Relaxed structures from a DFT study of MoOCl4 adsorbed on Si-terminated hexagonal MoSi2(10-11)

They can include metastable forms and reference structures, such as a clean host or a free molecule. Learned potentials proposed many of the starting structures, and made any amorphous part.

A slab (Cl4Mo19OSi42), relaxed in rev-vdW-DF2 with the first 27 atoms held:
66
Lattice="10.3614 0 0 -1.1248 10.3002 0 0 0 22.5" pbc="T T F"
Si 4.466 0.665 6
Si 9.451 2.389 6.018
Si 7.545 4.098 6
Si 2.169 5.822 6.018
Si 0.262 7.532 6
Si 5.248 9.255 6.018
Si 1.502 1.751 6.596
Si 4.58 5.184 6.596
Si 7.659 8.617 6.596
Si 7.383 1.099 7.139
Mo 5.476 2.832 7.148
Si 0.1 4.532 7.139
Mo 8.555 6.265 7.148
Si 3.179 7.965 7.139
Mo 1.273 9.699 7.148
Mo 9.818 0.487 7.717
Mo 2.536 3.92 7.717
Mo 5.614 7.354 7.717
Si 3.408 1.566 8.296
Mo 8.417 3.292 8.287
Si 6.487 4.999 8.296
Mo 1.134 6.726 8.287
Si -0.796 8.433 8.296
Mo 4.213 10.159 8.287
Si 0.491 2.657 8.839
Si 3.57 6.09 8.839
Si 6.649 9.524 8.839
Si 1.401 0.357 9.371
Si 6.363 2.102 9.434
Si 4.48 3.792 9.353
Si 9.422 5.544 9.427
Si 7.544 7.247 9.379
Si 2.17 8.981 9.42
Si 8.757 1.49 10.066
Si 1.452 4.89 10.075
Si 4.568 8.342 10.058
Mo 2.365 2.541 10.509
Mo 5.423 5.981 10.472
Si 0.089 7.701 10.545
Mo 8.508 9.439 10.47
Si 7.367 4.26 10.624
Si 4.253 0.856 10.666
Mo 6.69 0.189 11.179
Mo 9.771 3.641 11.161
Mo 2.515 7.042 11.196
Mo 5.272 3.111 11.612
Si 3.419 4.779 11.631
Mo 8.34 6.524 11.637
Mo 1.048 9.839 11.626
Si 0.377 1.313 11.714
Si 6.41 8.107 11.827
Si 3.505 9.245 12.203
Si 0.369 5.871 12.25
Si 7.597 2.424 12.443
Si 8.71 0.143 12.625
Si 6.334 5.208 12.84
Si 9.42 8.599 12.79
Si 4.569 6.849 12.852
Si 3.251 2.727 13.063
Si 1.049 3.469 13.111
O 8.474 9.684 13.877
Cl 2.218 0.578 14.019
Mo 10.037 1.637 14.148
Cl 7.692 2.349 14.715
Cl 0.138 3.935 15.132
Cl -0.05 0.9 16.331

A slab (Cl4Mo19OSi42, net moment 0.8 μB), relaxed in rev-vdW-DF2 with the first 27 atoms held:
66
Lattice="10.3614 0 0 -1.1248 10.3002 0 0 0 22.5" pbc="T T F"
Si 4.466 0.665 6
Si 9.451 2.389 6.018
Si 7.545 4.098 6
Si 2.169 5.822 6.018
Si 0.262 7.532 6
Si 5.248 9.255 6.018
Si 1.502 1.751 6.596
Si 4.58 5.184 6.596
Si 7.659 8.617 6.596
Si 7.383 1.099 7.139
Mo 5.476 2.832 7.148
Si 0.1 4.532 7.139
Mo 8.555 6.265 7.148
Si 3.179 7.965 7.139
Mo 1.273 9.699 7.148
Mo 9.818 0.487 7.717
Mo 2.536 3.92 7.717
Mo 5.614 7.354 7.717
Si 3.408 1.566 8.296
Mo 8.417 3.292 8.287
Si 6.487 4.999 8.296
Mo 1.134 6.726 8.287
Si -0.796 8.433 8.296
Mo 4.213 10.159 8.287
Si 0.491 2.657 8.839
Si 3.57 6.09 8.839
Si 6.649 9.524 8.839
Si 1.389 0.372 9.377
Si 6.378 2.103 9.415
Si 4.463 3.808 9.374
Si 9.457 5.552 9.443
Si 7.547 7.221 9.388
Si 2.164 8.95 9.42
Si 8.786 1.451 10.045
Si 1.464 4.906 10.081
Si 4.586 8.341 10.061
Si 4.305 0.802 10.482
Mo 5.469 5.988 10.498
Mo 8.507 9.383 10.463
Mo 2.317 2.529 10.576
Si 7.323 4.246 10.562
Si 0.101 7.697 10.56
Mo 9.713 3.602 11.094
Mo 6.724 0.189 11.194
Mo 2.556 7.055 11.171
Mo 5.247 3.04 11.605
Mo 1.06 9.918 11.619
Mo 8.439 6.49 11.702
Si 0.252 1.251 11.823
Si 3.341 4.678 11.848
Si 6.477 8.13 11.791
Si 7.646 2.388 12.25
Si 3.488 9.282 12.229
Si 0.552 6.21 12.505
Si 3.589 1.458 12.726
Si 1.194 3.781 12.694
Si 9.376 8.67 12.8
Si 7.637 10.274 12.811
Si 5.976 5.018 12.937
Si 4.598 6.913 12.874
O 7.557 5.532 13.384
Mo 9.394 4.844 13.977
Cl 8.059 2.703 14.388
Cl 1.029 3.328 14.817
Cl 0.51 6.703 14.78
Cl 8.686 4.996 16.225

A slab (Cl4Mo19OSi42, net moment 0.9 μB), relaxed in rev-vdW-DF2 with the first 27 atoms held:
66
Lattice="10.3614 0 0 -1.1248 10.3002 0 0 0 22.5" pbc="T T F"
Si 4.466 0.665 6
Si 9.451 2.389 6.018
Si 7.545 4.098 6
Si 2.169 5.822 6.018
Si 0.262 7.532 6
Si 5.248 9.255 6.018
Si 1.502 1.751 6.596
Si 4.58 5.184 6.596
Si 7.659 8.617 6.596
Si 7.383 1.099 7.139
Mo 5.476 2.832 7.148
Si 0.1 4.532 7.139
Mo 8.555 6.265 7.148
Si 3.179 7.965 7.139
Mo 1.273 9.699 7.148
Mo 9.818 0.487 7.717
Mo 2.536 3.92 7.717
Mo 5.614 7.354 7.717
Si 3.408 1.566 8.296
Mo 8.417 3.292 8.287
Si 6.487 4.999 8.296
Mo 1.134 6.726 8.287
Si -0.796 8.433 8.296
Mo 4.213 10.159 8.287
Si 0.491 2.657 8.839
Si 3.57 6.09 8.839
Si 6.649 9.524 8.839
Si 1.388 0.362 9.385
Si 6.362 2.091 9.411
Si 4.461 3.802 9.377
Si 9.463 5.529 9.4
Si 7.547 7.231 9.351
Si 2.15 8.966 9.462
Si 8.782 1.475 10.066
Si 1.488 4.896 10.095
Si 4.502 8.354 10.054
Si 4.283 0.792 10.542
Mo 2.367 2.53 10.464
Si 7.389 4.227 10.476
Mo 5.408 5.975 10.546
Mo 8.511 9.414 10.532
Si 0.015 7.708 10.602
Mo 6.718 0.23 11.148
Mo 9.82 3.608 11.206
Mo 2.41 7.028 11.183
Mo 5.277 3.043 11.61
Mo 8.305 6.445 11.597
Si 6.411 8.174 11.711
Mo 1.168 9.954 11.693
Si 0.335 1.248 11.798
Si 3.368 4.663 11.832
Si 7.692 2.463 12.243
Si 0.21 5.762 12.282
Si 4.444 7.299 12.61
Si 6.566 4.926 12.682
Si 3.702 9.906 12.715
Si 3.252 1.832 12.788
Si 8.74 0.166 12.857
Si 1.53 3.453 12.855
O 1.402 6.555 13.114
Si 8.51 8.345 13.074
Mo 2.403 8.104 13.936
Cl 0.296 9.308 13.924
Cl 4.322 6.576 14.658
Cl 3.63 10.05 15.021
Cl 1.645 7.516 16.098

A slab (Cl4Mo19OSi42), relaxed in rev-vdW-DF2 with the first 27 atoms held:
66
Lattice="10.3614 0 0 -1.1248 10.3002 0 0 0 22.5" pbc="T T F"
Si 4.466 0.665 6
Si 9.451 2.389 6.018
Si 7.545 4.098 6
Si 2.169 5.822 6.018
Si 0.262 7.532 6
Si 5.248 9.255 6.018
Si 1.502 1.751 6.596
Si 4.58 5.184 6.596
Si 7.659 8.617 6.596
Si 7.383 1.099 7.139
Mo 5.476 2.832 7.148
Si 0.1 4.532 7.139
Mo 8.555 6.265 7.148
Si 3.179 7.965 7.139
Mo 1.273 9.699 7.148
Mo 9.818 0.487 7.717
Mo 2.536 3.92 7.717
Mo 5.614 7.354 7.717
Si 3.408 1.566 8.296
Mo 8.417 3.292 8.287
Si 6.487 4.999 8.296
Mo 1.134 6.726 8.287
Si -0.796 8.433 8.296
Mo 4.213 10.159 8.287
Si 0.491 2.657 8.839
Si 3.57 6.09 8.839
Si 6.649 9.524 8.839
Si 1.391 0.354 9.374
Si 6.36 2.111 9.434
Si 4.461 3.798 9.384
Si 9.445 5.545 9.409
Si 7.546 7.228 9.378
Si 2.173 8.958 9.438
Si 4.587 8.328 10.046
Si 8.751 1.468 10.061
Si 1.495 4.909 10.072
Mo 2.339 2.529 10.497
Mo 5.434 5.971 10.478
Mo 8.515 9.4 10.465
Si 4.293 0.829 10.568
Si 7.345 4.259 10.6
Si 0.098 7.696 10.582
Mo 9.779 3.686 11.099
Mo 6.74 0.183 11.19
Mo 2.53 7.047 11.191
Si 0.3 1.33 11.648
Mo 5.255 3.055 11.626
Mo 8.358 6.485 11.626
Si 6.401 8.05 11.827
Mo 1.1 9.905 11.76
Si 3.4 4.689 11.882
Si 3.573 9.245 12.201
Si 7.612 2.418 12.335
Si 0.403 5.846 12.252
Si 1.387 3.502 12.719
Si -0.914 8.56 12.743
Si 3.305 1.73 12.821
Si 6.302 5.158 12.842
Si 7.549 10.248 12.755
Si 4.576 6.841 12.884
O 1.884 2.281 13.854
Mo 0.339 0.622 14.069
Cl 8.662 2.521 14.333
Cl 1.216 9.565 14.382
Cl 7.442 9.562 14.883
Cl 0.473 1.214 16.323

A slab (Cl4Mo19OSi42), relaxed in rev-vdW-DF2 with the first 27 atoms held:
66
Lattice="10.3614 0 0 -1.1248 10.3002 0 0 0 22.5" pbc="T T F"
Si 4.466 0.665 6
Si 9.451 2.389 6.018
Si 7.545 4.098 6
Si 2.169 5.822 6.018
Si 0.262 7.532 6
Si 5.248 9.255 6.018
Si 1.502 1.751 6.596
Si 4.58 5.184 6.596
Si 7.659 8.617 6.596
Si 7.383 1.099 7.139
Mo 5.476 2.832 7.148
Si 0.1 4.532 7.139
Mo 8.555 6.265 7.148
Si 3.179 7.965 7.139
Mo 1.273 9.699 7.148
Mo 9.818 0.487 7.717
Mo 2.536 3.92 7.717
Mo 5.614 7.354 7.717
Si 3.408 1.566 8.296
Mo 8.417 3.292 8.287
Si 6.487 4.999 8.296
Mo 1.134 6.726 8.287
Si -0.796 8.433 8.296
Mo 4.213 10.159 8.287
Si 0.491 2.657 8.839
Si 3.57 6.09 8.839
Si 6.649 9.524 8.839
Si 1.383 0.356 9.363
Si 6.387 2.109 9.374
Si 4.483 3.813 9.377
Si 9.437 5.509 9.421
Si 7.547 7.214 9.413
Si 2.164 8.963 9.41
Si 8.793 1.463 10.049
Si 1.48 4.885 10.015
Si 4.547 8.31 10.062
Si 4.256 0.808 10.532
Mo 2.349 2.53 10.478
Si 0.094 7.644 10.487
Mo 8.494 9.364 10.539
Si 7.367 4.243 10.59
Mo 5.495 5.985 10.632
Mo 6.685 0.244 11.057
Mo 9.804 3.596 11.15
Mo 2.501 7.048 11.179
Mo 5.252 2.947 11.583
Mo 1.076 9.902 11.592
Si 3.252 4.565 11.746
Mo 8.436 6.465 11.74
Si 6.461 8.246 11.677
Si 0.379 1.271 11.888
Si 7.674 2.386 12.215
Si 0.466 5.755 12.218
Si 3.436 9.343 12.271
Si 8.677 0.182 12.623
Si -0.59 8.392 12.699
Si 3.202 1.679 12.816
Si 1.494 3.416 12.915
Si 4.113 6.787 12.891
Si 5.652 4.722 13.057
Mo 6.216 7.276 13.929
Cl 7.746 5.38 13.972
O 4.722 5.641 14.159
Cl 4.338 9.111 14.408
Cl 7.666 9.332 14.51
Cl 6.238 7.26 16.288
